Relaxed crystal structures

Ba2YbBiO6 (R-3), relaxed in r2SCAN:
{"group": "R-3", "cell": {"a": 6.056, "c": 14.709}, "sites": [["Ba", "6c", 0, 0, 0.2504], ["Yb", "3a", 0, 0, 0], ["Bi", "3b", 0, 0, 0.5], ["O", "18f", 0.0079, 0.4654, 0.2486]]}

Ra2LuBiO6 (Fm-3m), relaxed in r2SCAN:
{"group": "Fm-3m", "cell": {"a": 8.616}, "sites": [["Ra", "8c", 0.25, 0.25, 0.25], ["Lu", "4a", 0, 0, 0], ["Bi", "4b", 0.5, 0.5, 0.5], ["O", "24e", 0.2549, 0, 0]]}

Ra2LaBiO6 (R-3), relaxed in r2SCAN:
{"group": "R-3", "cell": {"a": 6.308, "c": 15.328}, "sites": [["Ra", "6c", 0, 0, 0.2509], ["La", "3a", 0, 0, 0], ["Bi", "3b", 0, 0, 0.5], ["O", "18f", 0.0203, 0.4697, 0.246]]}

LiLa2BiO6 (P21/c), relaxed in r2SCAN:
{"group": "P2_1/n", "cell": {"a": 5.694, "b": 5.927, "c": 8.134, "beta": 90.81}, "sites": [["La", "4e", 0.016, 0.5572, 0.2488], ["Li", "2a", 0, 0, 0], ["Bi", "2d", 0, 0, 0.5], ["O", "4e", -0.1069, -0.0395, 0.2536], ["O", "4e", 0.2023, 0.3071, 0.0529], ["O", "4e", 0.3095, -0.2065, 0.0583]]}
